Relaxed structures: C2/m Hf2Te(001) on P42/ncm AuI(001)

5 cells of Hf2Te(001) on 8 of AuI(001), with [1-30] along [120]; the film is strained by +2.5% and +1.0% in the plane and −1.3% along its normal. The learned potential PET-MAD placed the film on the substrate, for up to three pairs of terminations. DFT then relaxed up to 6 Å on each side of the interface, with the rest of the substrate held and the rest of the film rigid, and the same atoms of each slab alone.

The strained slab of C2/m Hf2Te(001) alone (80 Hf and 40 Te atoms), relaxed in r2SCAN+rVV10:
120
Lattice="4.2777 8.5554 0 -12.8331 8.5554 0 0 0 30.72" pbc="T T F"
Te -6.396 5.806 6.697
Te 1.304 7.516 6.697
Te -8.105 9.228 6.696
Te -0.403 10.941 6.695
Te -9.815 12.652 6.696
Hf -1.933 1.623 7.069
Hf -3.646 5.051 7.069
Hf -5.356 8.469 7.07
Hf -7.067 11.891 7.069
Hf -8.78 15.317 7.07
Te -0.854 4.314 7.322
Te -2.563 7.739 7.322
Te -11.973 9.449 7.322
Te -4.274 11.159 7.322
Te -5.987 14.582 7.322
Hf 1.503 5.464 8.868
Hf -7.908 7.176 8.868
Hf -0.208 8.888 8.868
Hf -9.618 10.598 8.868
Hf -1.918 12.309 8.868
Hf -3.102 3.18 9.29
Hf -4.814 6.602 9.291
Hf 2.886 8.314 9.291
Hf -6.525 10.024 9.291
Hf -8.236 13.446 9.291
Hf -0.088 2.561 9.593
Hf -1.799 5.983 9.593
Hf -11.21 7.695 9.593
Hf -3.51 9.406 9.593
Hf -5.221 12.827 9.593
Hf -7.202 5.371 11.201
Hf 0.498 7.082 11.201
Hf -8.913 8.793 11.201
Hf -1.213 10.504 11.201
Hf -10.624 12.215 11.201
Hf -4.159 4.785 11.538
Hf -5.87 8.207 11.538
Hf 1.83 9.918 11.538
Hf -7.581 11.629 11.538
Hf -9.292 15.051 11.538
Hf -1.052 4.249 11.942
Hf -2.763 7.671 11.942
Hf -12.174 9.382 11.942
Hf -4.474 11.093 11.942
Hf -6.185 14.515 11.942
Te 1.313 5.375 13.442
Te -8.098 7.086 13.442
Te -0.398 8.797 13.442
Te -9.809 10.508 13.442
Te -2.109 12.219 13.442
Te -0.841 2.167 14.042
Te -2.552 5.589 14.042
Te -4.263 9.011 14.042
Te -5.974 12.434 14.042
Te -7.685 15.856 14.042
Hf -3.641 2.899 14.053
Hf -5.352 6.321 14.053
Hf 2.348 8.032 14.053
Hf -7.063 9.743 14.053
Hf -8.774 13.165 14.053
Hf -1.905 1.669 16.667
Hf -3.616 5.091 16.667
Te -6.415 5.825 16.679
Te 1.284 7.536 16.679
Hf -5.328 8.513 16.667
Te -8.127 9.247 16.679
Te -0.427 10.958 16.679
Hf -7.039 11.935 16.667
Te -9.838 12.669 16.679
Hf -8.75 15.358 16.667
Te -0.871 4.325 17.275
Te -2.582 7.747 17.275
Te -11.993 9.458 17.275
Te -4.293 11.169 17.275
Te -6.005 14.591 17.275
Hf 1.486 5.451 18.778
Hf -7.925 7.162 18.778
Hf -0.225 8.873 18.778
Hf -9.636 10.584 18.778
Hf -1.936 12.295 18.778
Hf -3.1 3.216 19.187
Hf -4.811 6.638 19.187
Hf 2.889 8.349 19.187
Hf -6.522 10.06 19.187
Hf -8.233 13.483 19.187
Hf -0.055 2.625 19.517
Hf -1.766 6.048 19.517
Hf -11.177 7.759 19.517
Hf -3.477 9.47 19.517
Hf -5.188 12.892 19.517
Hf -7.18 5.43 21.106
Hf 0.52 7.141 21.106
Hf -8.891 8.852 21.106
Hf -1.191 10.563 21.106
Hf -10.602 12.274 21.106
Hf -4.131 4.831 21.421
Hf -5.842 8.253 21.421
Hf 1.858 9.964 21.421
Hf -7.553 11.675 21.421
Hf -9.264 15.098 21.421
Hf -1.038 4.246 21.857
Hf -2.749 7.669 21.857
Hf -12.16 9.38 21.857
Hf -4.46 11.091 21.857
Hf -6.171 14.513 21.857
Te 1.311 5.4 23.409
Te -8.1 7.111 23.409
Te -0.4 8.822 23.409
Te -9.811 10.533 23.409
Te -2.111 12.244 23.409
Hf -3.598 2.949 23.652
Hf -5.31 6.372 23.652
Hf 2.39 8.083 23.652
Hf -7.021 9.794 23.652
Hf -8.732 13.216 23.652
Te -0.868 2.182 24.04
Te -2.579 5.604 24.04
Te -4.29 9.026 24.04
Te -6.001 12.448 24.04
Te -7.712 15.87 24.04
